Relaxed structures from a DFT study of GeH4 adsorbed on β-Si3N4(0001) with 6.0 OH and 6.0 NH per nm²

They can include metastable forms and reference structures, such as a clean host or a free molecule. Learned potentials proposed many of the starting structures, and made any amorphous part.

A slab (GeH40N60O9Si45), relaxed in r2SCAN+rVV10 with the first 60 atoms held:
155
Lattice="13.1581 0 0 -6.5791 11.3953 0 0 0 25" pbc="T T F"
H 10.907 0.976 5
H 6.859 1.361 5
H 1.971 1.461 5
H 4.328 4.775 5
H 0.28 5.159 5
H 8.55 5.26 5
H -2.251 8.573 5
H 6.859 8.957 5
H 1.971 9.058 5
H 4.546 1.866 5.36
H -0.657 2.727 5.36
H 9.268 3.005 5.359
H -2.033 5.664 5.36
H 5.922 6.525 5.36
H 2.689 6.803 5.359
H 4.546 9.463 5.36
H -0.657 10.323 5.36
H -3.89 10.602 5.359
N 8.772 0 6.197
Si 10.487 0.212 6.197
Si 7.731 1.379 6.197
Si 1.52 2.207 6.197
N -0.203 2.392 6.197
N 4.609 2.426 6.197
N 8.752 2.779 6.197
N 2.193 3.798 6.197
Si 3.908 4.011 6.197
Si 1.152 5.177 6.197
Si 8.099 6.006 6.197
N -1.97 6.225 6.197
N 6.376 6.191 6.197
N 2.173 6.577 6.197
N -4.386 7.597 6.197
Si -2.672 7.809 6.197
Si 7.731 8.975 6.197
Si 1.52 9.804 6.197
N -0.203 9.989 6.197
N 4.609 10.023 6.197
N -4.406 10.375 6.197
N 4.386 0 7.649
N 10.985 1.02 7.649
N 1.97 1.372 7.649
N 6.782 1.406 7.649
Si 5.059 1.591 7.649
Si -1.152 2.42 7.649
Si 9.251 3.586 7.649
N -2.193 3.799 7.649
N 4.406 4.818 7.649
N 0.203 5.205 7.649
N 8.549 5.171 7.649
Si -1.52 5.389 7.649
Si 5.427 6.218 7.649
Si 2.672 7.384 7.649
N 4.386 7.597 7.649
N -2.173 8.617 7.649
N 1.97 8.969 7.649
N 6.782 9.003 7.649
Si 5.059 9.188 7.649
Si -1.152 10.017 7.649
Si -3.908 11.183 7.649
N 8.772 0 9.119
Si 10.493 0.198 9.099
Si 7.741 1.391 9.098
Si 1.504 2.21 9.098
N -0.222 2.397 9.1
N 4.613 2.41 9.098
N 8.766 2.792 9.1
N 2.193 3.799 9.119
Si 3.913 3.997 9.099
Si 1.161 5.19 9.099
Si 8.083 6.008 9.099
N -1.966 6.206 9.1
N 6.357 6.195 9.101
N 2.186 6.59 9.101
N -4.387 7.597 9.119
Si -2.666 7.795 9.098
Si 7.739 8.987 9.099
Si 1.505 9.806 9.099
N -0.22 9.993 9.098
N 4.614 10.005 9.101
N -4.394 10.388 9.098
N 1.941 1.376 10.548
N 6.8 1.429 10.548
N -2.162 8.59 10.548
N 10.994 0.994 10.551
Si 5.079 1.585 10.559
Si -1.166 2.404 10.565
Si 9.244 3.606 10.565
N 4.416 4.791 10.552
N 0.221 5.226 10.55
N 8.521 5.176 10.551
Si -1.5 5.386 10.565
Si 5.414 6.203 10.565
Si 2.665 7.404 10.565
N 1.941 8.973 10.552
N 6.801 9.026 10.552
Si 5.079 9.184 10.565
Si -1.167 10.002 10.559
Si -3.913 11.203 10.559
N 4.386 0 10.654
N -2.193 3.799 10.664
N 4.386 7.597 10.661
Si 10.468 0.221 12.018
Si 7.729 1.361 12.016
Si 1.536 2.215 12.016
N -0.168 2.417 11.97
N 4.564 2.436 11.965
N 8.756 2.735 11.97
Si 3.891 4.012 12.017
Si 1.154 5.157 12.018
Si 8.115 6.018 12.018
N -2.01 6.243 11.97
N 6.412 6.217 11.971
N 2.178 6.532 11.97
Si -2.687 7.819 12.016
Si 7.738 8.961 12.017
Si 1.529 9.818 12.017
N -0.173 10.023 11.965
N 4.568 10.042 11.97
N -4.392 10.332 11.964
N 8.77 0.001 12.143
N 2.193 3.796 12.143
N -4.385 7.598 12.143
H 4.103 1.815 12.629
H 9.524 2.644 12.635
H -0.473 3.128 12.635
H -2.473 5.623 12.635
H 2.941 6.46 12.644
H 6.091 6.913 12.644
H 4.126 9.416 12.644
H -3.623 10.243 12.629
H -0.48 10.733 12.629
H 1.87 0.437 13.252
O 10.922 1.089 13.323
O 6.749 1.32 13.32
O 2.061 1.386 13.32
H 11.84 1.395 13.257
H 6.022 1.96 13.251
H 8.446 4.242 13.257
O 4.357 4.855 13.332
O 0.174 5.115 13.322
H 5.269 5.177 13.258
O 8.641 5.191 13.323
H -0.55 5.758 13.257
H 1.848 8.041 13.256
O -2.232 8.689 13.32
O 6.774 8.944 13.332
H -1.314 8.998 13.252
O 2.026 8.992 13.332
H 6.04 9.574 13.256
H 4.385 7.589 13.817
Ge 4.389 7.633 15.341
H 5.548 6.784 15.833
H 3.064 7.075 15.832
H 4.557 9.081 15.769

A slab (GeH40N60O9Si45), relaxed in r2SCAN+rVV10 with the first 60 atoms held:
155
Lattice="13.1581 0 0 -6.5791 11.3953 0 0 0 25" pbc="T T F"
H 10.907 0.976 5
H 6.859 1.361 5
H 1.971 1.461 5
H 4.328 4.775 5
H 0.28 5.159 5
H 8.55 5.26 5
H -2.251 8.573 5
H 6.859 8.957 5
H 1.971 9.058 5
H 4.546 1.866 5.36
H -0.657 2.727 5.36
H 9.268 3.005 5.359
H -2.033 5.664 5.36
H 5.922 6.525 5.36
H 2.689 6.803 5.359
H 4.546 9.463 5.36
H -0.657 10.323 5.36
H -3.89 10.602 5.359
N 8.772 0 6.197
Si 10.487 0.212 6.197
Si 7.731 1.379 6.197
Si 1.52 2.207 6.197
N -0.203 2.392 6.197
N 4.609 2.426 6.197
N 8.752 2.779 6.197
N 2.193 3.798 6.197
Si 3.908 4.011 6.197
Si 1.152 5.177 6.197
Si 8.099 6.006 6.197
N -1.97 6.225 6.197
N 6.376 6.191 6.197
N 2.173 6.577 6.197
N -4.386 7.597 6.197
Si -2.672 7.809 6.197
Si 7.731 8.975 6.197
Si 1.52 9.804 6.197
N -0.203 9.989 6.197
N 4.609 10.023 6.197
N -4.406 10.375 6.197
N 4.386 0 7.649
N 10.985 1.02 7.649
N 1.97 1.372 7.649
N 6.782 1.406 7.649
Si 5.059 1.591 7.649
Si -1.152 2.42 7.649
Si 9.251 3.586 7.649
N -2.193 3.799 7.649
N 4.406 4.818 7.649
N 0.203 5.205 7.649
N 8.549 5.171 7.649
Si -1.52 5.389 7.649
Si 5.427 6.218 7.649
Si 2.672 7.384 7.649
N 4.386 7.597 7.649
N -2.173 8.617 7.649
N 1.97 8.969 7.649
N 6.782 9.003 7.649
Si 5.059 9.188 7.649
Si -1.152 10.017 7.649
Si -3.908 11.183 7.649
N 8.772 0 9.12
Si 10.493 0.198 9.099
Si 7.741 1.391 9.098
Si 1.504 2.21 9.098
N -0.222 2.397 9.1
N 4.614 2.409 9.099
N 8.766 2.792 9.1
N 2.193 3.799 9.119
Si 3.913 3.997 9.099
Si 1.161 5.19 9.098
Si 8.083 6.008 9.099
N -1.966 6.206 9.1
N 6.357 6.195 9.101
N 2.186 6.59 9.101
N -4.386 7.597 9.119
Si -2.666 7.795 9.098
Si 7.74 8.987 9.098
Si 1.505 9.806 9.099
N -0.22 9.993 9.098
N 4.614 10.005 9.101
N -4.394 10.388 9.098
N 1.941 1.376 10.548
N 6.8 1.429 10.548
N -2.162 8.59 10.548
N 10.994 0.994 10.551
Si 5.08 1.586 10.56
Si -1.165 2.404 10.565
Si 9.244 3.605 10.565
N 4.416 4.791 10.552
N 0.221 5.226 10.55
N 8.521 5.175 10.55
Si -1.5 5.386 10.565
Si 5.414 6.203 10.566
Si 2.665 7.404 10.565
N 1.941 8.973 10.552
N 6.801 9.026 10.551
Si 5.08 9.184 10.565
Si -1.167 10.002 10.56
Si -3.913 11.203 10.559
N 4.386 0 10.654
N -2.193 3.798 10.664
N 4.386 7.597 10.661
Si 10.468 0.221 12.018
Si 7.73 1.36 12.017
Si 1.536 2.215 12.016
N -0.167 2.417 11.97
N 4.565 2.437 11.965
N 8.756 2.735 11.97
Si 3.892 4.013 12.017
Si 1.154 5.156 12.017
Si 8.115 6.018 12.018
N -2.01 6.243 11.97
N 6.411 6.218 11.971
N 2.178 6.532 11.97
Si -2.687 7.819 12.016
Si 7.738 8.96 12.016
Si 1.53 9.817 12.017
N -0.172 10.023 11.965
N 4.569 10.041 11.97
N -4.392 10.332 11.964
N 8.77 0.001 12.144
N 2.193 3.796 12.142
N -4.384 7.598 12.143
H 4.103 1.815 12.629
H 9.525 2.644 12.635
H -0.472 3.128 12.635
H -2.473 5.623 12.635
H 2.941 6.458 12.643
H 6.093 6.916 12.644
H 4.127 9.416 12.644
H -3.623 10.242 12.629
H -0.479 10.732 12.629
H 1.871 0.437 13.249
H -1.314 8.998 13.249
O 10.923 1.09 13.322
O 6.749 1.32 13.32
O 2.062 1.386 13.319
H 11.841 1.396 13.256
H 6.023 1.96 13.252
H 8.446 4.241 13.255
O 4.353 4.859 13.331
O 0.174 5.115 13.321
H 5.264 5.184 13.26
O 8.64 5.19 13.322
H -0.551 5.757 13.254
H 1.849 8.038 13.252
O -2.231 8.689 13.32
O 6.774 8.945 13.33
O 2.026 8.989 13.331
H 6.041 9.578 13.253
H 4.369 7.548 13.9
Ge 4.389 7.877 15.388
H 4.549 9.382 15.53
H 5.56 7.148 16.023
H 3.074 7.42 15.994

A slab (GeH40N60O9Si45), relaxed in r2SCAN+rVV10 with the first 60 atoms held:
155
Lattice="13.1581 0 0 -6.5791 11.3953 0 0 0 25" pbc="T T F"
H 10.907 0.976 5
H 6.859 1.361 5
H 1.971 1.461 5
H 4.328 4.775 5
H 0.28 5.159 5
H 8.55 5.26 5
H -2.251 8.573 5
H 6.859 8.957 5
H 1.971 9.058 5
H 4.546 1.866 5.36
H -0.657 2.727 5.36
H 9.268 3.005 5.359
H -2.033 5.664 5.36
H 5.922 6.525 5.36
H 2.689 6.803 5.359
H 4.546 9.463 5.36
H -0.657 10.323 5.36
H -3.89 10.602 5.359
N 8.772 0 6.197
Si 10.487 0.212 6.197
Si 7.731 1.379 6.197
Si 1.52 2.207 6.197
N -0.203 2.392 6.197
N 4.609 2.426 6.197
N 8.752 2.779 6.197
N 2.193 3.798 6.197
Si 3.908 4.011 6.197
Si 1.152 5.177 6.197
Si 8.099 6.006 6.197
N -1.97 6.225 6.197
N 6.376 6.191 6.197
N 2.173 6.577 6.197
N -4.386 7.597 6.197
Si -2.672 7.809 6.197
Si 7.731 8.975 6.197
Si 1.52 9.804 6.197
N -0.203 9.989 6.197
N 4.609 10.023 6.197
N -4.406 10.375 6.197
N 4.386 0 7.649
N 10.985 1.02 7.649
N 1.97 1.372 7.649
N 6.782 1.406 7.649
Si 5.059 1.591 7.649
Si -1.152 2.42 7.649
Si 9.251 3.586 7.649
N -2.193 3.799 7.649
N 4.406 4.818 7.649
N 0.203 5.205 7.649
N 8.549 5.171 7.649
Si -1.52 5.389 7.649
Si 5.427 6.218 7.649
Si 2.672 7.384 7.649
N 4.386 7.597 7.649
N -2.173 8.617 7.649
N 1.97 8.969 7.649
N 6.782 9.003 7.649
Si 5.059 9.188 7.649
Si -1.152 10.017 7.649
Si -3.908 11.183 7.649
N 8.772 0 9.12
Si 10.492 0.198 9.098
Si 7.739 1.39 9.098
Si 1.505 2.209 9.099
N -0.221 2.397 9.099
N 4.614 2.408 9.101
N 8.765 2.791 9.098
N 2.193 3.798 9.119
Si 3.914 3.997 9.099
Si 1.162 5.189 9.098
Si 8.083 6.008 9.098
N -1.966 6.208 9.098
N 6.357 6.196 9.1
N 2.187 6.59 9.1
N -4.386 7.597 9.12
Si -2.666 7.796 9.098
Si 7.74 8.988 9.099
Si 1.504 9.806 9.099
N -0.222 9.993 9.101
N 4.613 10.005 9.1
N -4.393 10.389 9.101
N 10.996 0.994 10.549
N 0.22 5.228 10.548
N 8.52 5.174 10.548
N 1.941 1.376 10.552
N 6.8 1.429 10.551
Si 5.079 1.587 10.566
Si -1.166 2.405 10.56
Si 9.245 3.606 10.56
N 4.415 4.793 10.55
Si -1.5 5.384 10.56
Si 5.413 6.203 10.564
Si 2.665 7.404 10.565
N -2.163 8.59 10.551
N 1.942 8.974 10.55
N 6.8 9.025 10.55
Si 5.079 9.184 10.565
Si -1.165 10.001 10.565
Si -3.914 11.202 10.566
N 4.386 0 10.661
N -2.193 3.798 10.655
N 4.386 7.597 10.664
Si 10.471 0.223 12.017
Si 7.737 1.363 12.016
Si 1.53 2.22 12.017
N -0.172 2.425 11.966
N 4.568 2.445 11.971
N 8.765 2.734 11.965
Si 3.888 4.02 12.017
Si 1.151 5.159 12.016
Si 8.114 6.014 12.016
N -2.015 6.235 11.965
N 6.411 6.216 11.97
N 2.177 6.533 11.97
Si -2.689 7.811 12.015
Si 7.733 8.955 12.018
Si 1.536 9.816 12.018
N -0.167 10.016 11.969
N 4.569 10.042 11.97
N -4.4 10.33 11.972
N 8.773 0.001 12.144
N 2.191 3.8 12.142
N 8.772 7.595 12.142
H 4.118 1.823 12.644
H 9.534 2.645 12.629
H -0.479 3.135 12.63
H -2.476 5.614 12.629
H 2.944 6.443 12.636
H 6.106 6.927 12.635
H 4.107 9.422 12.635
H -3.636 10.252 12.643
H -0.485 10.713 12.643
H 6.032 1.974 13.244
H 1.864 0.447 13.265
O 10.926 1.091 13.321
O 6.768 1.346 13.327
O 2.035 1.399 13.332
H 11.844 1.399 13.254
H 8.448 4.237 13.253
O 4.342 4.889 13.322
O 0.171 5.119 13.32
H 5.26 5.194 13.258
O 8.639 5.186 13.32
H -0.555 5.759 13.252
H 1.865 8.041 13.26
O -2.221 8.657 13.328
O 6.753 8.913 13.322
H -1.306 8.973 13.252
O 2.062 8.989 13.323
H 6.031 9.557 13.259
H 4.308 0.057 14.03
H -0.571 10.313 15.406
Ge -1.814 11.188 15.462
H 5.083 1.123 16.121
H -2.935 10.474 16.198
